Relaxed structures: P3121 AlAsO4(0001) on I-42d SiO2(101)

4 cells of AlAsO4(0001) on 4 of SiO2(101), with [2-1-10] along [010]; the film is strained by +2.3% and −1.5% in the plane and +0.0% along its normal. The learned potential PET-MAD placed the film on the substrate, for up to three pairs of terminations. DFT then relaxed up to 6 Å on each side of the interface, with the rest of the substrate held and the rest of the film rigid, and the same atoms of each slab alone.

The interface (20 Al, 20 As, 160 O and 40 Si atoms), relaxed in r2SCAN+rVV10:
240
Lattice="-9.7713 0 0 -4.8856 -8.7825 0 0 0 51.84" pbc="T T F"
O -11.681 -6.268 6.714
O -6.796 -6.268 6.714
Si -12.254 -6.561 8.106
Si -7.369 -6.561 8.106
O -13.494 -7.641 8.283
O -8.608 -7.641 8.283
O -11.11 -3.245 8.315
O -6.225 -3.245 8.315
Si -10.04 -2.191 8.769
Si -5.154 -2.191 8.769
O -5.521 -0.689 8.804
O -0.635 -0.689 8.804
O -8.03 -5.207 8.891
O -3.144 -5.207 8.891
O -8.594 -2.635 9.141
O -3.708 -2.635 9.141
Si -9.822 -7.939 9.262
Si -4.936 -7.939 9.262
O -11.121 -7.025 9.252
O -6.236 -7.025 9.252
Si -7.444 -3.815 9.281
Si -2.558 -3.815 9.281
O -14.155 -8.125 10.774
O -9.269 -8.125 10.774
O -11.702 -3.647 10.761
O -6.816 -3.647 10.761
Si -9.771 -8.154 12.307
Si -4.886 -8.154 12.307
Si -7.329 -3.762 12.307
Si -2.443 -3.762 12.307
O -8.55 -4.814 12.377
O -3.664 -4.814 12.377
O -6.107 -0.422 12.377
O -1.221 -0.422 12.377
O -10.299 -6.716 12.815
O -5.413 -6.716 12.815
O -7.856 -2.325 12.815
O -2.97 -2.325 12.815
O -13.435 -8.618 13.253
O -8.55 -8.618 13.253
Si -9.771 -5.279 13.322
Si -4.886 -5.279 13.322
O -10.993 -4.227 13.253
O -6.107 -4.227 13.253
Si -7.329 -0.887 13.322
Si -2.443 -0.887 13.322
O -9.244 -5.357 14.845
O -4.359 -5.357 14.845
O -6.801 -0.966 14.845
O -1.916 -0.966 14.845
O -10.993 -6.487 16.437
O -6.107 -6.487 16.437
Si -9.771 -5.436 16.367
Si -4.886 -5.436 16.367
O -8.55 -2.096 16.437
O -3.664 -2.096 16.437
Si -7.328 -1.044 16.367
Si -2.443 -1.044 16.367
O -12.741 -8.389 16.875
O -7.856 -8.389 16.875
O -10.299 -3.998 16.875
O -5.413 -3.998 16.875
O -8.55 -5.901 17.313
O -3.664 -5.901 17.313
O -6.107 -1.509 17.313
O -1.221 -1.509 17.313
Si -12.214 -6.952 17.382
Si -7.329 -6.952 17.382
Si -9.771 -2.561 17.382
Si -4.886 -2.561 17.382
O -11.687 -7.03 18.905
O -6.801 -7.03 18.905
O -9.244 -2.639 18.905
O -4.359 -2.639 18.905
Si -12.214 -7.109 20.427
Si -7.329 -7.109 20.427
Si -9.771 -2.718 20.427
Si -4.886 -2.718 20.427
O -13.435 -8.16 20.497
O -8.55 -8.16 20.497
O -10.993 -3.769 20.497
O -6.107 -3.769 20.497
O -12.741 -5.672 20.935
O -7.856 -5.672 20.935
O -10.298 -1.28 20.935
O -5.413 -1.28 20.935
O -10.988 -7.562 21.367
O -6.102 -7.562 21.367
Si -7.319 -4.23 21.429
Si -2.434 -4.23 21.429
O -8.548 -3.186 21.377
O -3.663 -3.186 21.377
Si -9.783 -8.63 21.465
Si -4.898 -8.63 21.465
O -11.517 -4.231 22.89
O -6.631 -4.231 22.89
O -14.321 -8.781 23.037
O -9.435 -8.781 23.037
O -8.601 -5.077 24.225
O -3.716 -5.077 24.225
Si -12.111 -4.235 24.378
Si -7.226 -4.235 24.378
Si -14.417 -8.658 24.648
Si -9.531 -8.658 24.648
O -7.56 -2.734 24.877
O -2.675 -2.734 24.877
O -9.976 -7.175 25.068
O -5.09 -7.175 25.068
O -8.042 -0.149 25.195
O -3.156 -0.149 25.195
Si -9.581 -5.645 25.392
Si -4.695 -5.645 25.392
O -10.999 -4.834 25.399
O -6.113 -4.834 25.399
O -5.62 -0.983 25.356
O -0.734 -0.983 25.356
Si -7.154 -1.392 25.658
Si -2.268 -1.392 25.658
O -8.726 -5.396 26.719
O -3.841 -5.397 26.72
O -7.564 -1.652 27.241
O -2.678 -1.652 27.241
O -11.048 -6.521 27.807
O -6.162 -6.521 27.807
Al -12.394 -5.432 27.905
Al -7.508 -5.432 27.905
O -13.635 -8.081 28.235
O -8.749 -8.082 28.235
O -11.497 -3.937 28.318
O -6.612 -3.937 28.318
As -7.262 -2.439 28.707
As -2.376 -2.439 28.707
As -9.816 -7.029 28.837
As -4.931 -7.029 28.837
O -8.745 -5.619 29.314
O -3.86 -5.618 29.314
O -6.275 -1.389 29.537
O -1.389 -1.389 29.537
O -8.595 -2.81 29.679
O -3.71 -2.81 29.679
O -10.667 -7.356 30.263
O -5.781 -7.356 30.263
Al -8.961 -4.32 30.539
Al -4.075 -4.32 30.539
Al -6.525 -0.092 30.7
Al -1.639 -0.092 30.7
O -10.594 -4.23 31.124
O -5.709 -4.23 31.124
O -13.083 -8.68 31.154
O -8.197 -8.68 31.154
O -8.104 -4.815 31.996
O -3.218 -4.815 31.996
O -5.732 -0.583 32.186
O -0.847 -0.584 32.186
As -11.393 -4.754 32.512
As -6.507 -4.754 32.512
As -8.998 -0.382 32.545
As -4.113 -0.382 32.545
O -10.904 -6.269 33.048
O -6.018 -6.269 33.048
O -8.461 -1.878 33.048
O -3.575 -1.878 33.048
O -13.638 -8.033 33.764
O -8.752 -8.033 33.764
O -11.195 -3.642 33.764
O -6.309 -3.642 33.764
Al -9.811 -6.76 34.34
Al -4.926 -6.76 34.34
Al -7.369 -2.368 34.34
Al -2.483 -2.368 34.34
O -8.888 -5.389 34.901
O -4.003 -5.389 34.901
O -6.445 -0.997 34.901
O -1.56 -0.997 34.901
O -10.711 -7.29 35.74
O -5.825 -7.29 35.74
O -8.268 -2.899 35.74
O -3.382 -2.899 35.74
As -11.396 -8.741 36.222
As -6.51 -8.741 36.222
As -8.953 -4.349 36.222
As -4.067 -4.349 36.222
O -12.958 -8.42 36.75
O -8.072 -8.42 36.75
O -10.515 -4.029 36.75
O -5.63 -4.029 36.75
O -8.137 -5.022 37.536
O -3.251 -5.022 37.536
O -5.694 -0.631 37.536
O -0.808 -0.631 37.536
Al -11.395 -4.734 38.101
Al -6.509 -4.734 38.101
Al -8.952 -0.343 38.101
Al -4.066 -0.343 38.101
O -10.705 -6.241 38.643
O -5.819 -6.241 38.643
O -8.262 -1.85 38.643
O -3.377 -1.85 38.643
O -13.786 -8.062 39.486
O -8.9 -8.062 39.486
O -11.343 -3.671 39.486
O -6.457 -3.671 39.486
As -9.804 -6.736 39.974
As -4.918 -6.736 39.974
As -7.361 -2.345 39.974
As -2.475 -2.345 39.974
O -8.785 -5.506 40.466
O -1.498 -1.097 40.492
O -3.917 -5.537 40.61
O -6.355 -1.141 40.581
O -5.951 -7.133 41.217
O -3.487 -2.825 41.249
O -8.394 -2.722 41.224
O -10.757 -7.238 41.292
Al -6.574 -8.655 41.705
Al -9.026 -4.259 41.651
Al -4.038 -4.381 41.956
Al -6.383 -0.035 41.959
O -10.675 -4.069 42.134
O -8.113 -8.243 42.404
O -5.669 -4.457 42.576
O -7.959 -0.015 42.692
O -8.237 -4.773 43.127
O -0.75 -0.487 43.062
O -5.394 -0.645 43.285
O -3.098 -4.718 43.419
As -11.241 -4.506 43.67
As -3.891 -0.161 43.796
As -13.944 -8.52 43.935
As -6.66 -4.263 43.968
O -10.409 -5.834 44.297
O -4.272 -7.005 44.444
Al -8.646 -6.037 44.404
Al -1.156 -1.566 44.473
O -2.939 -1.376 44.451
O -6.703 -2.833 44.706
O -10.876 -3.277 44.757
O -8.791 -7.697 44.916
O -7.01 -5.616 45.008
O -9.383 -0.955 45.114

The strained slab of P3121 AlAsO4(0001) alone (20 Al, 20 As and 80 O atoms), relaxed in r2SCAN+rVV10:
120
Lattice="-9.7713 0 0 -4.8856 -8.7825 0 0 0 30.72" pbc="T T F"
O -8.722 -6.444 6.514
O -3.809 -6.443 6.521
O -8.002 -3.319 6.856
O -3.127 -3.299 6.853
O -6.139 -5.377 7.145
Al -7.803 -4.997 7.147
O -11.019 -5.33 7.175
Al -2.917 -4.975 7.15
O -8.968 -0.684 7.316
O -4.09 -0.664 7.34
As -9.882 -6.405 7.742
As -4.981 -6.414 7.739
As -8.15 -1.953 7.895
As -3.269 -1.939 7.901
O -6.582 -1.537 8.423
O -1.697 -1.527 8.419
O -10.606 -7.497 8.727
O -5.684 -7.505 8.74
O -8.784 -5.368 8.684
O -3.909 -5.35 8.678
O -8.792 -2.622 9.346
O -3.901 -2.615 9.354
Al -6.345 -0.199 9.498
Al -1.456 -0.196 9.503
Al -9.141 -4.161 9.975
Al -4.259 -4.154 9.978
O -10.853 -4.357 10.225
O -5.971 -4.354 10.226
O -12.779 -8.541 10.271
O -7.891 -8.535 10.273
O -5.489 -0.483 10.991
O -0.606 -0.488 10.997
O -8.306 -4.848 11.363
O -3.419 -4.847 11.361
As -8.813 -0.333 11.553
As -3.927 -0.332 11.553
As -11.546 -4.796 11.693
As -6.661 -4.797 11.694
O -10.899 -6.267 12.142
O -6.013 -6.267 12.142
O -8.456 -1.876 12.142
O -3.57 -1.876 12.142
O -13.633 -8.031 12.858
O -8.747 -8.031 12.858
O -11.19 -3.64 12.858
O -6.305 -3.64 12.858
Al -9.806 -6.758 13.434
Al -4.921 -6.758 13.434
Al -7.364 -2.366 13.434
Al -2.478 -2.366 13.434
O -8.883 -5.387 13.995
O -3.998 -5.387 13.995
O -6.44 -0.995 13.995
O -1.555 -0.995 13.995
O -10.706 -7.288 14.835
O -5.82 -7.288 14.835
O -8.263 -2.897 14.835
O -3.378 -2.897 14.835
As -11.391 -8.739 15.317
As -6.505 -8.739 15.317
As -8.948 -4.348 15.317
As -4.062 -4.348 15.317
O -12.953 -8.418 15.845
O -8.068 -8.418 15.845
O -10.51 -4.027 15.845
O -5.625 -4.027 15.845
O -8.132 -5.021 16.63
O -3.246 -5.021 16.63
O -5.689 -0.629 16.63
O -0.803 -0.629 16.63
Al -11.39 -4.732 17.195
Al -6.504 -4.732 17.195
Al -8.947 -0.341 17.195
Al -4.061 -0.341 17.195
O -10.7 -6.239 17.738
O -5.815 -6.239 17.738
O -8.257 -1.848 17.738
O -3.372 -1.848 17.738
O -13.781 -8.06 18.58
O -8.895 -8.06 18.58
O -11.338 -3.669 18.58
O -6.452 -3.669 18.58
As -9.799 -6.734 19.069
As -4.913 -6.734 19.069
As -7.356 -2.343 19.069
As -2.47 -2.343 19.069
O -8.78 -5.504 19.56
O -1.493 -1.095 19.587
O -3.912 -5.535 19.704
O -6.35 -1.139 19.675
O -5.946 -7.131 20.311
O -3.482 -2.823 20.344
O -8.389 -2.72 20.318
O -10.752 -7.236 20.386
Al -9.021 -4.257 20.745
Al -6.569 -8.653 20.799
Al -4.033 -4.379 21.05
Al -6.379 -0.033 21.053
O -10.67 -4.067 21.228
O -8.108 -8.241 21.498
O -5.664 -4.455 21.67
O -7.954 -0.013 21.787
O -8.232 -4.771 22.221
O -0.745 -0.485 22.157
O -5.389 -0.643 22.38
O -3.093 -4.716 22.513
As -11.236 -4.504 22.765
As -3.886 -0.159 22.891
As -13.939 -8.518 23.03
As -6.655 -4.261 23.062
O -10.404 -5.832 23.391
O -4.267 -7.003 23.539
Al -8.641 -6.035 23.498
O -2.934 -1.374 23.545
Al -1.151 -1.564 23.568
O -6.698 -2.831 23.801
O -10.871 -3.275 23.851
O -8.786 -7.695 24.011
O -7.005 -5.614 24.102
O -9.378 -0.953 24.208

The interface (20 Al, 20 As, 160 O and 40 Si atoms), relaxed in r2SCAN+rVV10:
240
Lattice="-9.7713 0 0 -4.8856 -8.7825 0 0 0 53.76" pbc="T T F"
O -11.187 -6.924 7.142
O -6.301 -6.924 7.142
Si -11.746 -7.492 8.438
Si -6.86 -7.492 8.438
O -13.123 -8.435 8.455
O -8.237 -8.435 8.455
O -10.792 -8.552 9.334
O -5.907 -8.552 9.334
Si -9.273 -0.116 9.526
Si -4.388 -0.116 9.526
O -12.079 -6.423 9.698
O -7.193 -6.423 9.698
O -9.215 -1.656 10.039
O -4.329 -1.656 10.039
O -13.736 -7.893 11.134
O -8.851 -7.893 11.134
Si -12.434 -6.691 11.205
Si -7.548 -6.691 11.205
O -11.158 -3.329 11.215
O -6.272 -3.329 11.215
Si -9.934 -2.278 11.368
Si -5.048 -2.278 11.368
O -7.99 -5.33 11.938
O -3.104 -5.33 11.938
O -11.269 -7.283 12.157
O -6.383 -7.283 12.157
O -8.734 -2.9 12.227
O -3.848 -2.9 12.227
O -5.637 -0.977 12.15
O -0.752 -0.977 12.15
Si -10.018 -8.256 12.341
Si -5.133 -8.256 12.341
Si -7.429 -3.827 12.257
Si -2.543 -3.827 12.257
O -14.13 -8.075 13.736
O -9.244 -8.075 13.736
O -11.687 -3.684 13.736
O -6.801 -3.684 13.736
Si -9.771 -8.154 15.259
Si -4.886 -8.154 15.259
O -8.55 -4.814 15.328
O -3.664 -4.814 15.328
Si -7.329 -3.762 15.259
Si -2.443 -3.762 15.259
O -6.107 -0.422 15.328
O -1.221 -0.422 15.328
O -10.299 -6.716 15.767
O -5.413 -6.716 15.767
O -7.856 -2.325 15.767
O -2.97 -2.325 15.767
O -13.435 -8.618 16.205
O -8.55 -8.618 16.205
O -10.993 -4.227 16.205
O -6.107 -4.227 16.205
Si -9.771 -5.279 16.274
Si -4.886 -5.279 16.274
Si -7.329 -0.887 16.274
Si -2.443 -0.887 16.274
O -9.244 -5.357 17.796
O -4.359 -5.357 17.796
O -6.801 -0.966 17.796
O -1.916 -0.966 17.796
Si -9.771 -5.436 19.319
Si -4.886 -5.436 19.319
Si -7.328 -1.044 19.319
Si -2.443 -1.044 19.319
O -10.993 -6.487 19.388
O -6.107 -6.487 19.388
O -8.55 -2.096 19.388
O -3.664 -2.096 19.388
O -12.741 -8.389 19.826
O -7.856 -8.389 19.826
O -10.299 -3.998 19.826
O -5.413 -3.998 19.826
Si -12.214 -6.952 20.334
Si -7.329 -6.952 20.334
O -8.55 -5.901 20.265
O -3.664 -5.901 20.265
Si -9.771 -2.561 20.334
Si -4.886 -2.561 20.334
O -6.107 -1.509 20.265
O -1.221 -1.509 20.265
O -11.687 -7.03 21.856
O -6.801 -7.03 21.856
O -9.244 -2.639 21.856
O -4.359 -2.639 21.856
O -13.857 -7.355 23.423
O -8.972 -7.353 23.423
Si -12.304 -6.898 23.352
Si -7.418 -6.897 23.352
Si -9.205 -2.568 23.468
Si -4.319 -2.568 23.467
O -9.709 -1.096 23.833
O -4.821 -1.095 23.832
O -12.134 -5.391 23.88
O -7.247 -5.39 23.88
O -10.168 -3.7 24.075
O -5.282 -3.698 24.076
O -7.743 -2.836 24.112
O -2.857 -2.836 24.112
O -11.442 -7.938 24.223
O -6.557 -7.938 24.223
Si -9.892 -8.367 24.306
Si -5.007 -8.368 24.306
Si -11.647 -4.032 24.602
Si -6.761 -4.031 24.602
O -9.524 -8.289 25.858
O -4.639 -8.29 25.858
O -11.515 -4.181 26.234
O -6.629 -4.18 26.235
O -8.29 -6.005 26.418
O -3.404 -6.007 26.418
Si -9.243 -7.191 26.983
Si -4.359 -7.192 26.984
Si -11.894 -5.431 27.209
Si -7.008 -5.429 27.209
O -10.637 -6.428 27.423
O -5.752 -6.428 27.423
O -13.184 -7.89 28.059
O -8.297 -7.889 28.059
O -12.396 -4.919 28.745
O -7.51 -4.917 28.745
O -5.405 -0.35 29.279
O -0.52 -0.351 29.279
Al -13.599 -8.411 29.618
Al -8.713 -8.41 29.618
O -7.923 -1.45 29.782
O -3.038 -1.45 29.783
O -9.31 -6.699 30.117
O -4.424 -6.7 30.117
As -8.383 -5.314 30.175
As -3.497 -5.315 30.174
As -6.484 -0.897 30.4
As -1.599 -0.896 30.401
O -9.37 -4.018 30.584
O -4.484 -4.019 30.584
O -12.191 -8.21 30.939
O -7.306 -8.209 30.94
O -12.169 -5.487 31.465
O -7.283 -5.486 31.465
O -10.484 -1.568 31.651
O -5.599 -1.569 31.65
Al -9.516 -2.998 32.01
Al -4.63 -2.998 32.01
Al -11.832 -7.032 32.217
Al -6.947 -7.03 32.218
O -10.161 -7.179 32.653
O -5.276 -7.179 32.653
O -7.935 -2.699 32.693
O -3.049 -2.699 32.692
O -10.357 -3.567 33.452
O -5.472 -3.567 33.452
O -12.652 -7.707 33.624
O -7.766 -7.707 33.624
As -7.036 -3.28 33.988
As -2.15 -3.28 33.988
As -9.388 -7.686 34.051
As -4.502 -7.686 34.051
O -12.372 -4.798 34.546
O -7.486 -4.798 34.546
O -9.929 -0.407 34.546
O -5.043 -0.407 34.546
O -9.637 -6.562 35.262
O -4.752 -6.562 35.262
O -7.195 -2.171 35.262
O -2.309 -2.171 35.262
Al -8.578 -5.288 35.838
Al -3.693 -5.288 35.838
Al -6.135 -0.897 35.838
Al -1.25 -0.897 35.838
O -11.944 -8.309 36.399
O -7.059 -8.309 36.399
O -9.502 -3.918 36.399
O -4.616 -3.918 36.399
O -12.564 -5.819 37.238
O -7.679 -5.819 37.238
O -10.122 -1.428 37.238
O -5.236 -1.428 37.238
As -11.88 -7.27 37.72
As -6.994 -7.27 37.72
As -9.437 -2.878 37.72
As -4.551 -2.878 37.72
O -10.317 -6.949 38.248
O -5.432 -6.949 38.248
O -7.874 -2.558 38.248
O -2.989 -2.558 38.248
O -12.696 -7.943 39.034
O -7.81 -7.943 39.034
O -10.253 -3.551 39.034
O -5.367 -3.551 39.034
Al -9.438 -7.654 39.599
Al -4.552 -7.654 39.599
Al -6.995 -3.263 39.599
Al -2.11 -3.263 39.599
O -7.685 -4.77 40.141
O -2.799 -4.77 40.141
O -5.242 -0.379 40.141
O -0.356 -0.379 40.141
O -9.49 -6.591 40.983
O -4.604 -6.591 40.983
O -7.047 -2.2 40.983
O -2.161 -2.2 40.983
As -8.586 -5.265 41.472
As -3.7 -5.265 41.472
As -6.143 -0.874 41.472
As -1.258 -0.874 41.472
O -7.162 -8.426 41.964
O -4.678 -4.017 41.99
O -12.03 -8.457 42.108
O -9.592 -4.061 42.078
O -12.46 -5.745 42.747
O -7.553 -5.643 42.722
O -5.11 -1.27 42.714
O -10.076 -1.376 42.789
Al -6.921 -7.179 43.148
Al -4.487 -2.793 43.202
Al -11.909 -7.301 43.454
Al -9.563 -2.955 43.457
O -5.272 -6.989 43.632
O -2.949 -2.381 43.902
O -10.278 -7.377 44.074
O -7.988 -2.935 44.19
O -7.71 -7.694 44.625
O -5.426 -3.407 44.56
O -10.553 -3.565 44.783
O -12.849 -7.638 44.916
As -4.707 -7.427 45.168
As -2.285 -3.081 45.294
As -6.889 -2.658 45.433
As -9.287 -7.184 45.465
O -5.538 -8.755 45.794
O -3.237 -4.296 45.949
O -6.789 -1.143 45.942
Al -2.415 -0.175 45.901
Al -5.02 -4.486 45.971
O -9.244 -5.753 46.204
O -5.071 -6.197 46.255
O -2.27 -1.835 46.414
O -8.937 -8.536 46.506
O -6.564 -3.875 46.612
